Relaxed surfaces of TiVO4 (C2221)

Miller indices refer to the conventional cell with roughly a = 5.4 Å, b = 9.7 Å, c = 5.4 Å. A slab's termination, or an adsorbate's site, needn't be the most stable one. Unless it was free, the lattice is the bulk crystal's, which may come from another functional.

A (101) slab with OH added as an adsorbate (HO33Ti8V8, net moment 7 μB), relaxed in r2SCAN+U with the first 12 atoms held:
50
Lattice="7.4945 0 0 0 9.6071 0 0 0 20.4659" pbc="T T F"
O 2.798 9.176 5.935
O 6.545 9.175 5.933
O 2.812 5.527 6.079
O 6.546 5.53 6.076
O 0.931 1.854 6.163
O 4.674 1.857 6.163
O 0.926 7.622 6.214
O 4.672 7.623 6.237
V 2.794 7.193 6.431
V 6.547 7.194 6.43
Ti 0.925 9.558 6.36
Ti 4.672 9.554 6.362
V 4.663 2.486 7.744
V 0.943 2.454 7.782
O 0.934 4.38 7.841
O 4.673 4.402 7.843
O 6.544 2.867 7.945
Ti 6.557 4.824 7.892
O 2.807 2.872 7.98
O 0.919 0.255 8.098
O 4.68 0.306 8.118
Ti 2.798 4.87 8.102
O 6.547 6.814 8.201
O 2.794 6.854 8.217
O 0.932 1.986 9.753
O 4.657 2.112 9.758
O 6.579 5.082 9.852
O 2.782 5.131 9.955
O 0.922 7.64 10.032
O 4.676 7.629 10.026
Ti 4.659 9.508 10.021
Ti 0.934 0.001 10.054
O 2.798 9.177 10.125
V 2.773 7.168 10.19
V 6.572 7.209 10.18
O 6.547 9.162 10.155
V 4.666 2.392 11.407
V 0.952 2.389 11.51
Ti 6.555 4.728 11.579
O 6.491 2.73 11.662
O 2.871 2.793 11.726
O 4.659 0.753 11.828
O 6.557 6.619 11.809
O 2.793 6.714 11.838
O 0.947 0.724 11.876
O 0.88 4.262 12.003
O 4.73 4.321 11.951
Ti 2.828 4.792 12.017
O 2.823 4.958 13.821
H 2.695 5.784 14.295

A (101) slab with O added as an adsorbate (O33Ti8V8, net moment 6 μB), relaxed in r2SCAN+U with the first 12 atoms held:
49
Lattice="7.4945 0 0 0 9.6071 0 0 0 20.4659" pbc="T T F"
O 2.798 9.176 5.935
O 6.545 9.175 5.933
O 2.812 5.527 6.079
O 6.546 5.53 6.076
O 0.931 1.854 6.163
O 4.674 1.857 6.163
O 0.926 7.622 6.214
O 4.672 7.623 6.237
V 2.794 7.193 6.431
V 6.547 7.194 6.43
Ti 0.925 9.558 6.36
Ti 4.672 9.554 6.362
V 0.937 2.437 7.789
V 4.664 2.466 7.755
O 0.93 4.377 7.829
O 4.673 4.395 7.825
O 2.804 2.885 7.931
Ti 6.554 4.819 7.923
O 6.543 2.853 7.985
Ti 2.798 4.863 7.954
O 0.908 0.244 8.094
O 4.688 0.292 8.115
O 6.552 6.813 8.213
O 2.798 6.878 8.176
O 1.015 1.955 9.751
O 4.565 2.087 9.757
O 6.565 5.056 9.866
O 2.784 5.22 9.869
Ti 4.629 9.472 10.041
O 1.005 7.54 10.103
O 4.607 7.551 10.106
O 6.556 9.062 10.096
O 2.8 9.152 10.091
Ti 0.961 9.574 10.066
V 2.768 6.957 10.232
V 6.569 7.149 10.198
V 4.633 2.368 11.415
V 0.957 2.367 11.51
O 6.494 2.68 11.539
Ti 6.544 4.658 11.621
O 0.913 0.681 11.849
O 4.693 0.705 11.801
O 2.872 2.727 11.801
O 6.56 6.581 11.816
O 2.797 6.641 11.866
O 0.843 4.193 12.101
O 4.763 4.25 12.053
Ti 2.818 4.69 12.46
O 2.826 4.685 14.066

A (101) slab with O added as an adsorbate (O33Ti8V8, net moment 6 μB), relaxed in r2SCAN+U with the first 12 atoms held:
49
Lattice="7.4945 0 0 0 9.6071 0 0 0 20.4659" pbc="T T F"
O 2.798 9.176 5.935
O 6.545 9.175 5.933
O 2.812 5.527 6.079
O 6.546 5.53 6.076
O 0.931 1.854 6.163
O 4.674 1.857 6.163
O 0.926 7.622 6.214
O 4.672 7.623 6.237
V 2.794 7.193 6.431
V 6.547 7.194 6.43
Ti 0.925 9.558 6.36
Ti 4.672 9.554 6.362
V 0.919 2.432 7.797
V 4.684 2.43 7.795
O 0.925 4.381 7.822
O 4.681 4.382 7.827
O 2.802 2.896 7.911
O 6.549 2.843 8.024
Ti 2.804 4.792 7.957
Ti 6.551 4.835 7.959
O 0.907 0.22 8.085
O 4.693 0.228 8.085
O 2.788 7.068 8.053
O 6.554 6.831 8.189
O 1.102 1.938 9.722
O 4.491 1.938 9.724
O 2.802 5.352 9.76
O 6.55 5.123 9.858
O 1.015 7.542 10.1
O 4.586 7.543 10.096
O 6.549 9.08 10.083
Ti 0.957 9.58 10.087
Ti 4.649 9.58 10.09
V 6.547 7.165 10.233
O 2.8 9.108 10.179
V 2.797 7.049 10.356
O 6.546 2.771 11.351
V 0.977 2.402 11.483
V 4.617 2.404 11.481
Ti 6.547 4.631 11.629
O 0.855 0.718 11.836
O 4.752 0.717 11.833
O 6.545 6.623 11.824
O 2.8 2.776 11.874
O 2.799 6.638 11.945
O 0.832 4.258 12.143
O 4.767 4.257 12.142
Ti 2.8 4.665 12.584
O 2.8 4.656 14.188

A (101) slab with O added as an adsorbate (O33Ti8V8, net moment 6 μB), relaxed in r2SCAN+U with the first 12 atoms held:
49
Lattice="7.4945 0 0 0 9.6071 0 0 0 20.4659" pbc="T T F"
O 2.798 9.176 5.935
O 6.545 9.175 5.933
O 2.812 5.527 6.079
O 6.546 5.53 6.076
O 0.931 1.854 6.163
O 4.674 1.857 6.163
O 0.926 7.622 6.214
O 4.672 7.623 6.237
V 2.794 7.193 6.431
V 6.547 7.194 6.43
Ti 0.925 9.558 6.36
Ti 4.672 9.554 6.362
V 0.931 2.443 7.79
V 4.673 2.441 7.789
O 0.909 4.375 7.817
O 4.697 4.374 7.817
O 2.802 2.886 7.92
Ti 6.55 4.821 7.928
O 6.55 2.843 8.038
Ti 2.805 4.805 8.035
O 0.913 0.212 8.086
O 4.689 0.219 8.087
O 2.788 7.068 8.07
O 6.555 6.843 8.174
O 1.114 1.934 9.721
O 4.481 1.934 9.722
O 2.809 5.263 9.754
O 6.544 5.221 9.86
O 0.884 7.553 10.073
O 4.721 7.561 10.073
O 6.552 9.115 10.08
Ti 0.954 9.605 10.078
Ti 4.655 9.598 10.08
V 6.559 7.186 10.204
O 2.799 9.088 10.196
V 2.808 7.107 10.372
O 6.547 2.808 11.266
V 0.983 2.418 11.479
V 4.611 2.415 11.475
Ti 6.545 4.629 11.626
O 0.839 0.738 11.836
O 4.765 0.733 11.832
O 6.553 6.667 11.789
O 2.801 2.787 11.874
O 2.803 6.634 11.949
O 0.816 4.262 12.161
O 4.785 4.262 12.164
Ti 2.802 4.69 12.57
O 2.798 4.692 14.175

A (101) slab with O added as an adsorbate (O33Ti8V8, net moment 6 μB), relaxed in r2SCAN+U with the first 12 atoms held:
49
Lattice="7.4945 0 0 0 9.6071 0 0 0 20.4659" pbc="T T F"
O 2.798 9.176 5.935
O 6.545 9.175 5.933
O 2.812 5.527 6.079
O 6.546 5.53 6.076
O 0.931 1.854 6.163
O 4.674 1.857 6.163
O 0.926 7.622 6.214
O 4.672 7.623 6.237
V 2.794 7.193 6.431
V 6.547 7.194 6.43
Ti 0.925 9.558 6.36
Ti 4.672 9.554 6.362
V 0.925 2.442 7.796
V 4.673 2.473 7.758
O 0.912 4.366 7.795
O 4.69 4.385 7.789
O 2.806 2.878 7.948
Ti 6.554 4.826 7.941
O 6.541 2.842 8.002
Ti 2.797 4.805 8.042
O 0.921 0.212 8.087
O 4.674 0.261 8.105
O 2.791 7.066 8.065
O 6.548 6.818 8.191
O 1.031 1.959 9.727
O 4.56 2.066 9.739
O 2.794 5.26 9.756
O 6.57 5.093 9.868
O 0.948 7.602 10.059
O 4.661 7.593 10.056
O 6.551 9.127 10.124
Ti 4.658 9.491 10.05
Ti 0.95 9.57 10.077
V 6.575 7.176 10.218
O 2.807 9.146 10.2
V 2.789 7.109 10.372
V 4.637 2.392 11.401
V 0.956 2.388 11.488
O 6.499 2.712 11.47
Ti 6.548 4.677 11.629
O 4.713 0.749 11.823
O 2.871 2.747 11.768
O 6.558 6.601 11.828
O 0.895 0.719 11.856
O 2.794 6.625 11.954
O 0.837 4.204 12.116
O 4.773 4.252 12.074
Ti 2.818 4.681 12.492
O 2.826 4.632 14.097

A (101) slab with O2H added as an adsorbate (HO34Ti8V8, net moment 7 μB), relaxed in r2SCAN+U with the first 12 atoms held:
51
Lattice="7.4945 0 0 0 9.6071 0 0 0 20.4659" pbc="T T F"
O 2.798 9.176 5.935
O 6.545 9.175 5.933
O 2.812 5.527 6.079
O 6.546 5.53 6.076
O 0.931 1.854 6.163
O 4.674 1.857 6.163
O 0.926 7.622 6.214
O 4.672 7.623 6.237
V 2.794 7.193 6.431
V 6.547 7.194 6.43
Ti 0.925 9.558 6.36
Ti 4.672 9.554 6.362
V 0.922 2.442 7.784
V 4.683 2.444 7.78
O 0.92 4.388 7.843
O 2.803 2.869 7.947
O 4.686 4.394 7.861
Ti 2.803 4.817 7.914
O 6.551 2.883 7.97
Ti 6.553 4.854 7.984
O 0.937 0.258 8.092
O 4.661 0.265 8.091
O 2.785 6.834 8.205
O 6.56 6.853 8.187
O 0.912 1.977 9.746
O 4.7 1.977 9.736
O 2.779 5.088 9.85
O 6.562 5.258 9.949
O 4.743 7.61 10.039
Ti 0.905 0.011 10.059
Ti 4.7 0.011 10.059
O 0.858 7.608 10.075
O 2.8 9.123 10.107
O 6.551 9.174 10.073
V 6.545 7.118 10.181
V 2.798 7.214 10.166
V 0.93 2.395 11.511
V 4.7 2.409 11.488
O 2.814 2.787 11.648
Ti 2.82 4.726 11.596
O 6.563 2.847 11.729
O 4.696 0.725 11.846
O 2.823 6.658 11.785
O 6.51 6.777 11.828
O 0.924 0.721 11.862
O 4.646 4.344 11.946
O 0.987 4.336 12.045
Ti 6.582 4.763 12.01
O 6.491 5.037 13.824
H 5.646 6.712 13.903
O 5.462 5.864 14.342

A (101) slab with O2H added as an adsorbate (HO34Ti8V8, net moment 7 μB), relaxed in r2SCAN+U with the first 12 atoms held:
51
Lattice="7.4945 0 0 0 9.6071 0 0 0 20.4659" pbc="T T F"
O 2.798 9.176 5.935
O 6.545 9.175 5.933
O 2.812 5.527 6.079
O 6.546 5.53 6.076
O 0.931 1.854 6.163
O 4.674 1.857 6.163
O 0.926 7.622 6.214
O 4.672 7.623 6.237
V 2.794 7.193 6.431
V 6.547 7.194 6.43
Ti 0.925 9.558 6.36
Ti 4.672 9.554 6.362
V 0.917 2.43 7.805
V 4.682 2.472 7.75
O 4.689 4.38 7.773
O 2.804 2.867 7.897
O 0.921 4.369 7.861
Ti 2.801 4.806 7.871
O 6.542 2.847 8.04
Ti 6.551 4.854 8.037
O 0.912 0.25 8.098
O 4.681 0.288 8.115
O 2.761 6.822 8.195
O 6.558 6.847 8.209
O 1.039 1.96 9.777
O 4.525 2.073 9.753
O 2.941 5.07 9.803
O 6.497 5.143 9.91
O 4.675 7.628 10.013
Ti 4.687 9.511 10.02
Ti 0.925 0.011 10.069
O 0.92 7.623 10.05
O 6.545 9.168 10.129
V 2.782 7.204 10.159
V 6.569 7.159 10.198
O 2.798 9.143 10.163
V 4.663 2.378 11.407
O 6.454 2.757 11.46
Ti 2.818 4.717 11.521
V 0.882 2.376 11.578
O 0.968 4.34 11.635
O 4.709 0.75 11.841
O 2.849 2.741 11.809
Ti 6.542 4.754 11.847
O 2.795 6.595 11.783
O 0.87 0.694 11.889
O 6.522 6.645 11.859
O 4.652 4.305 11.994
O 0.238 2.974 13.714
O 6.95 4.183 13.662
H 0.881 3.192 14.404

A (101) slab with O2H added as an adsorbate (HO34Ti8V8, net moment 7 μB), relaxed in r2SCAN+U with the first 12 atoms held:
51
Lattice="7.4945 0 0 0 9.6071 0 0 0 20.4659" pbc="T T F"
O 2.798 9.176 5.935
O 6.545 9.175 5.933
O 2.812 5.527 6.079
O 6.546 5.53 6.076
O 0.931 1.854 6.163
O 4.674 1.857 6.163
O 0.926 7.622 6.214
O 4.672 7.623 6.237
V 2.794 7.193 6.431
V 6.547 7.194 6.43
Ti 0.925 9.558 6.36
Ti 4.672 9.554 6.362
V 0.924 2.425 7.8
V 4.685 2.433 7.781
O 4.698 4.369 7.779
O 2.803 2.87 7.887
O 0.921 4.378 7.866
Ti 2.811 4.793 7.882
O 6.553 2.852 8.043
Ti 6.548 4.836 7.972
O 0.91 0.254 8.091
O 4.674 0.256 8.093
O 2.751 6.846 8.204
O 6.553 6.863 8.184
O 4.521 1.969 9.742
O 1.082 1.951 9.768
O 2.971 5.064 9.796
O 6.474 5.254 9.884
Ti 0.897 0.034 10.075
Ti 4.689 0.012 10.061
V 2.83 7.218 10.138
O 0.834 7.585 10.079
O 4.731 7.624 10.051
O 2.784 9.112 10.138
O 6.539 9.176 10.064
V 6.565 7.111 10.17
O 6.515 2.867 11.368
V 4.648 2.405 11.494
Ti 2.808 4.736 11.526
V 0.908 2.404 11.563
O 0.962 4.427 11.63
O 2.775 2.795 11.849
O 2.8 6.63 11.763
O 6.511 6.67 11.814
O 0.81 0.71 11.866
O 4.725 0.735 11.861
Ti 6.547 4.695 11.879
O 4.642 4.327 12.039
O 0.271 2.965 13.699
O 6.951 4.159 13.693
H 0.917 3.177 14.386

A (101) slab with O2H added as an adsorbate (HO34Ti8V8, net moment 7 μB), relaxed in r2SCAN+U with the first 12 atoms held:
51
Lattice="7.4945 0 0 0 9.6071 0 0 0 20.4659" pbc="T T F"
O 2.798 9.176 5.935
O 6.545 9.175 5.933
O 2.812 5.527 6.079
O 6.546 5.53 6.076
O 0.931 1.854 6.163
O 4.674 1.857 6.163
O 0.926 7.622 6.214
O 4.672 7.623 6.237
V 2.794 7.193 6.431
V 6.547 7.194 6.43
Ti 0.925 9.558 6.36
Ti 4.672 9.554 6.362
V 0.941 2.49 7.744
V 4.665 2.456 7.779
O 0.935 4.405 7.842
O 4.673 4.385 7.85
O 6.558 2.872 7.939
Ti 6.545 4.829 7.897
O 2.799 2.878 7.978
O 0.911 0.298 8.116
O 4.681 0.259 8.099
Ti 2.811 4.864 8.115
O 6.551 6.818 8.201
O 2.78 6.861 8.222
O 4.675 1.988 9.746
O 0.954 2.108 9.745
O 6.523 5.088 9.855
O 2.826 5.137 9.964
O 0.911 7.637 10.028
O 4.671 7.638 10.032
Ti 0.932 9.523 10.028
Ti 4.663 0.001 10.051
O 2.796 9.177 10.108
V 2.812 7.177 10.164
V 6.519 7.209 10.188
O 6.541 9.165 10.161
V 0.971 2.414 11.395
V 4.658 2.391 11.5
O 6.62 2.736 11.648
Ti 6.576 4.721 11.583
O 2.751 2.815 11.698
O 0.962 0.771 11.824
O 6.531 6.619 11.814
O 2.762 6.741 11.838
O 4.65 0.727 11.873
O 0.895 4.326 11.922
O 4.737 4.253 12.029
Ti 2.847 4.852 12.056
O 2.338 4.828 13.861
O 3.583 5.538 14.045
H 3.282 6.461 14.099

A (101) slab with O2H added as an adsorbate (HO34Ti8V8, net moment 7 μB), relaxed in r2SCAN+U with the first 12 atoms held:
51
Lattice="7.4945 0 0 0 9.6071 0 0 0 20.4659" pbc="T T F"
O 2.798 9.176 5.935
O 6.545 9.175 5.933
O 2.812 5.527 6.079
O 6.546 5.53 6.076
O 0.931 1.854 6.163
O 4.674 1.857 6.163
O 0.926 7.622 6.214
O 4.672 7.623 6.237
V 2.794 7.193 6.431
V 6.547 7.194 6.43
Ti 0.925 9.558 6.36
Ti 4.672 9.554 6.362
V 0.968 2.469 7.774
V 4.64 2.467 7.775
O 2.804 2.906 7.912
O 0.933 4.411 7.863
O 4.676 4.411 7.867
Ti 6.551 4.759 7.934
O 6.552 2.88 7.961
O 0.912 0.24 8.082
O 4.682 0.246 8.083
O 6.553 7.022 8.071
Ti 2.805 4.886 8.161
O 2.787 6.878 8.211
O 1.038 2.008 9.687
O 4.574 2.006 9.694
O 6.55 5.274 9.788
O 2.808 5.159 9.97
O 0.908 7.692 10.011
O 4.682 7.687 10.01
Ti 0.935 0.046 10.074
Ti 4.66 0.041 10.067
O 2.797 9.205 10.144
V 2.792 7.239 10.182
O 6.544 9.242 10.18
V 6.544 7.298 10.266
V 0.991 2.49 11.437
V 4.641 2.474 11.448
O 6.559 2.864 11.377
Ti 6.575 4.741 11.539
O 2.817 2.936 11.759
O 6.54 6.694 11.84
O 2.776 6.792 11.837
O 0.928 0.832 11.852
O 4.683 0.819 11.858
O 0.87 4.386 11.979
O 4.764 4.363 12.039
Ti 2.858 4.889 12.123
O 2.324 4.937 13.915
O 3.588 5.622 14.078
H 3.311 6.555 14.091

A (101) slab with O2H added as an adsorbate (HO34Ti8V8, net moment 7 μB), relaxed in r2SCAN+U with the first 12 atoms held:
51
Lattice="7.4945 0 0 0 9.6071 0 0 0 20.4659" pbc="T T F"
O 2.798 9.176 5.935
O 6.545 9.175 5.933
O 2.812 5.527 6.079
O 6.546 5.53 6.076
O 0.931 1.854 6.163
O 4.674 1.857 6.163
O 0.926 7.622 6.214
O 4.672 7.623 6.237
V 2.794 7.193 6.431
V 6.547 7.194 6.43
Ti 0.925 9.558 6.36
Ti 4.672 9.554 6.362
V 4.665 2.488 7.743
V 0.942 2.457 7.779
O 0.935 4.386 7.847
O 4.672 4.404 7.845
O 6.545 2.872 7.937
Ti 6.557 4.828 7.894
O 2.809 2.877 7.98
O 0.915 0.257 8.097
O 4.682 0.301 8.117
Ti 2.799 4.865 8.117
O 6.543 6.818 8.2
O 2.797 6.858 8.222
O 0.938 1.992 9.742
O 4.67 2.105 9.75
O 6.574 5.088 9.853
O 2.785 5.136 9.968
O 0.916 7.644 10.025
O 4.675 7.631 10.032
Ti 4.662 9.514 10.022
Ti 0.932 0.007 10.058
O 2.798 9.176 10.109
V 2.766 7.177 10.166
V 6.568 7.21 10.186
O 6.546 9.164 10.159
V 4.668 2.397 11.401
V 0.978 2.409 11.495
O 6.505 2.732 11.649
Ti 6.581 4.723 11.58
O 2.894 2.813 11.703
O 4.657 0.757 11.826
O 6.554 6.619 11.812
O 2.77 6.742 11.841
O 0.97 0.737 11.866
O 0.898 4.268 11.972
O 4.749 4.31 11.977
Ti 2.882 4.855 12.052
O 2.375 4.822 13.858
O 3.615 5.54 14.041
H 3.309 6.462 14.088

A (101) slab with O2H added as an adsorbate (HO34Ti8V8, net moment 7 μB), relaxed in r2SCAN+U with the first 12 atoms held:
51
Lattice="7.4945 0 0 0 9.6071 0 0 0 20.4659" pbc="T T F"
O 2.798 9.176 5.935
O 6.545 9.175 5.933
O 2.812 5.527 6.079
O 6.546 5.53 6.076
O 0.931 1.854 6.163
O 4.674 1.857 6.163
O 0.926 7.622 6.214
O 4.672 7.623 6.237
V 2.794 7.193 6.431
V 6.547 7.194 6.43
Ti 0.925 9.558 6.36
Ti 4.672 9.554 6.362
V 0.917 2.484 7.747
V 4.688 2.451 7.781
O 0.924 4.398 7.831
O 4.68 4.384 7.85
O 2.796 2.868 7.944
Ti 2.809 4.824 7.9
O 6.555 2.872 7.98
O 0.931 0.299 8.116
O 4.667 0.267 8.097
Ti 6.545 4.869 8.082
O 2.776 6.81 8.203
O 6.564 6.854 8.211
O 4.676 1.988 9.754
O 0.927 2.106 9.762
O 2.811 5.076 9.866
O 6.536 5.14 9.945
O 0.929 7.627 10.041
O 4.666 7.641 10.005
Ti 0.915 9.505 10.021
Ti 4.68 0.001 10.053
O 2.8 9.159 10.147
O 6.546 9.178 10.115
V 2.824 7.207 10.182
V 6.516 7.176 10.184
V 0.933 2.377 11.417
V 4.704 2.385 11.51
Ti 2.829 4.729 11.599
O 2.752 2.724 11.671
O 6.635 2.776 11.712
O 0.922 0.74 11.829
O 2.829 6.623 11.811
O 6.504 6.73 11.835
O 4.703 0.713 11.869
O 0.995 4.312 12.007
O 4.642 4.256 11.966
Ti 6.612 4.78 11.955
O 6.474 5.004 13.774
H 5.68 6.696 13.762
O 5.525 5.904 14.309

A (101) slab with OH added as an adsorbate (HO33Ti8V8, net moment 7 μB), relaxed in r2SCAN+U with the first 12 atoms held:
50
Lattice="7.4945 0 0 0 9.6071 0 0 0 20.4659" pbc="T T F"
O 2.798 9.176 5.935
O 6.545 9.175 5.933
O 2.812 5.527 6.079
O 6.546 5.53 6.076
O 0.931 1.854 6.163
O 4.674 1.857 6.163
O 0.926 7.622 6.214
O 4.672 7.623 6.237
V 2.794 7.193 6.431
V 6.547 7.194 6.43
Ti 0.925 9.558 6.36
Ti 4.672 9.554 6.362
V 0.933 2.413 7.777
V 4.672 2.404 7.822
O 0.931 4.35 7.752
O 4.678 4.354 7.798
Ti 2.805 4.788 7.885
Ti 6.558 4.772 7.873
O 2.797 2.829 7.973
O 6.557 2.829 7.968
O 0.919 0.316 8.107
O 4.676 0.251 8.083
O 2.761 6.796 8.198
O 6.626 6.8 8.198
O 4.672 2.009 9.815
O 0.92 2.102 9.836
O 2.755 5.022 9.82
O 6.571 5.039 9.804
O 4.718 7.304 9.976
Ti 4.657 0.238 10.08
V 6.413 7.213 10.106
O 0.895 7.616 10.082
O 2.865 9.098 10.081
O 6.465 9.079 10.08
Ti 0.934 9.537 10.139
V 2.767 7.191 10.155
V 0.928 2.426 11.517
Ti 6.538 4.695 11.544
Ti 2.824 4.678 11.554
O 6.531 6.61 11.721
O 0.915 0.587 11.792
O 2.812 6.598 11.766
O 4.678 0.606 11.919
O 0.925 4.392 11.899
O 4.683 4.368 11.866
O 2.755 2.764 11.973
O 6.596 2.774 12.008
V 4.68 2.319 12.175
O 4.646 2.467 13.966
H 5.509 2.336 14.378

A (101) slab with OH added as an adsorbate (HO33Ti8V8, net moment 7 μB), relaxed in r2SCAN+U with the first 12 atoms held:
50
Lattice="7.4945 0 0 0 9.6071 0 0 0 20.4659" pbc="T T F"
O 2.798 9.176 5.935
O 6.545 9.175 5.933
O 2.812 5.527 6.079
O 6.546 5.53 6.076
O 0.931 1.854 6.163
O 4.674 1.857 6.163
O 0.926 7.622 6.214
O 4.672 7.623 6.237
V 2.794 7.193 6.431
V 6.547 7.194 6.43
Ti 0.925 9.558 6.36
Ti 4.672 9.554 6.362
O 0.929 4.357 7.747
V 0.928 2.438 7.767
O 4.676 4.342 7.808
V 4.675 2.384 7.854
Ti 2.81 4.79 7.876
Ti 6.543 4.789 7.873
O 2.788 2.827 7.989
O 6.561 2.828 7.975
O 4.671 0.237 8.082
O 0.925 0.317 8.123
O 2.77 6.789 8.193
O 6.567 6.789 8.193
O 4.686 1.954 9.81
O 2.768 5.034 9.816
O 6.588 5.026 9.811
O 0.912 2.113 9.857
O 0.926 7.632 10.019
O 4.672 7.617 9.983
Ti 0.926 9.509 10.044
Ti 4.674 0.106 10.075
V 6.501 7.205 10.149
O 6.545 9.148 10.133
O 2.801 9.153 10.133
V 2.843 7.205 10.155
V 0.932 2.333 11.533
Ti 2.814 4.696 11.539
Ti 6.54 4.697 11.536
O 4.677 4.31 11.793
O 2.824 6.577 11.774
O 6.522 6.574 11.77
O 4.677 0.562 11.906
O 0.926 0.677 11.879
O 2.702 2.714 11.906
O 0.929 4.349 11.904
O 6.647 2.72 11.961
V 4.678 2.271 12.056
O 4.623 2.476 13.85
H 5.476 2.344 14.281

A (101) slab with O added as an adsorbate (O33Ti8V8, net moment 6 μB), relaxed in r2SCAN+U with the first 12 atoms held:
49
Lattice="7.4945 0 0 0 9.6071 0 0 0 20.4659" pbc="T T F"
O 2.798 9.176 5.935
O 6.545 9.175 5.933
O 2.812 5.527 6.079
O 6.546 5.53 6.076
O 0.931 1.854 6.163
O 4.674 1.857 6.163
O 0.926 7.622 6.214
O 4.672 7.623 6.237
V 2.794 7.193 6.431
V 6.547 7.194 6.43
Ti 0.925 9.558 6.36
Ti 4.672 9.554 6.362
V 0.931 2.427 7.765
O 0.926 4.342 7.825
O 4.676 4.341 7.807
V 4.682 2.395 7.882
O 2.842 2.824 7.873
O 6.506 2.817 7.875
Ti 2.81 4.817 7.892
Ti 6.54 4.822 7.892
O 4.68 0.25 8.076
O 0.926 0.338 8.099
O 2.769 6.769 8.195
O 6.569 6.767 8.195
O 4.669 2.002 9.59
O 0.927 2.139 9.812
O 2.85 5.005 9.837
O 6.501 5.007 9.838
O 0.926 7.633 10.047
O 4.673 7.64 9.993
Ti 4.673 0.059 10.092
O 2.819 9.149 10.091
O 6.527 9.148 10.094
Ti 0.926 9.563 10.139
V 2.822 7.225 10.172
V 6.523 7.225 10.172
V 0.927 2.445 11.496
Ti 2.835 4.707 11.576
Ti 6.517 4.708 11.578
O 0.927 0.641 11.8
O 4.676 0.712 11.819
O 2.82 6.603 11.782
O 6.528 6.605 11.783
O 2.808 2.769 11.933
O 6.54 2.77 11.931
O 0.928 4.377 11.915
O 4.675 4.387 12.057
V 4.673 2.379 12.367
O 4.674 2.284 13.926

A (101) slab with O added as an adsorbate (O33Ti8V8, net moment 6 μB), relaxed in r2SCAN+U with the first 12 atoms held:
49
Lattice="7.4945 0 0 0 9.6071 0 0 0 20.4659" pbc="T T F"
O 2.798 9.176 5.935
O 6.545 9.175 5.933
O 2.812 5.527 6.079
O 6.546 5.53 6.076
O 0.931 1.854 6.163
O 4.674 1.857 6.163
O 0.926 7.622 6.214
O 4.672 7.623 6.237
V 2.794 7.193 6.431
V 6.547 7.194 6.43
Ti 0.925 9.558 6.36
Ti 4.672 9.554 6.362
V 0.928 2.452 7.759
O 0.929 4.376 7.779
O 4.676 4.354 7.789
V 4.675 2.393 7.851
Ti 2.816 4.794 7.877
Ti 6.538 4.795 7.876
O 2.783 2.843 7.97
O 6.568 2.842 7.966
O 4.673 0.193 8.082
O 0.925 0.331 8.13
O 2.764 6.796 8.2
O 6.575 6.797 8.199
O 4.675 1.972 9.714
O 2.84 5.03 9.83
O 6.515 5.028 9.829
O 0.925 2.147 9.867
O 4.673 7.643 9.995
O 0.927 7.651 10.016
Ti 0.928 9.513 10.04
Ti 4.675 0.167 10.087
V 2.855 7.228 10.155
V 6.491 7.228 10.152
O 2.804 9.178 10.164
O 6.544 9.177 10.163
V 0.924 2.353 11.534
Ti 2.824 4.714 11.553
Ti 6.53 4.716 11.552
O 2.814 6.594 11.774
O 6.533 6.594 11.772
O 0.928 0.711 11.893
O 4.677 0.659 11.917
O 2.74 2.735 11.928
O 6.61 2.735 11.928
O 0.928 4.348 11.89
O 4.676 4.327 11.958
V 4.67 2.338 12.317
O 4.672 2.35 13.881

A (101) slab with O added as an adsorbate (O33Ti8V8, net moment 6 μB), relaxed in r2SCAN+U with the first 12 atoms held:
49
Lattice="7.4945 0 0 0 9.6071 0 0 0 20.4659" pbc="T T F"
O 2.798 9.176 5.935
O 6.545 9.175 5.933
O 2.812 5.527 6.079
O 6.546 5.53 6.076
O 0.931 1.854 6.163
O 4.674 1.857 6.163
O 0.926 7.622 6.214
O 4.672 7.623 6.237
V 2.794 7.193 6.431
V 6.547 7.194 6.43
Ti 0.925 9.558 6.36
Ti 4.672 9.554 6.362
V 0.912 2.425 7.767
O 0.932 4.387 7.776
O 4.679 4.372 7.783
V 4.704 2.386 7.868
O 6.574 2.851 7.938
Ti 2.819 4.714 7.904
Ti 6.546 4.799 7.896
O 2.782 2.847 7.964
O 4.679 0.185 8.069
O 0.927 0.33 8.091
O 2.78 6.992 8.078
O 6.582 6.813 8.177
O 4.686 1.99 9.664
O 0.911 2.128 9.828
O 6.514 5.049 9.82
O 2.835 5.171 9.772
O 0.941 7.669 10.033
O 4.664 7.657 9.975
Ti 4.678 0.157 10.109
O 6.528 9.179 10.114
V 2.832 7.285 10.228
V 6.512 7.269 10.153
O 2.825 9.202 10.157
Ti 0.926 9.599 10.167
V 0.92 2.472 11.502
Ti 2.84 4.726 11.526
Ti 6.52 4.752 11.56
O 0.914 0.675 11.831
O 2.821 6.624 11.806
O 6.531 6.642 11.765
O 4.694 0.715 11.899
O 2.812 2.811 11.878
O 6.548 2.821 11.948
O 0.942 4.416 11.877
O 4.667 4.434 11.982
V 4.684 2.396 12.339
O 4.65 2.392 13.903
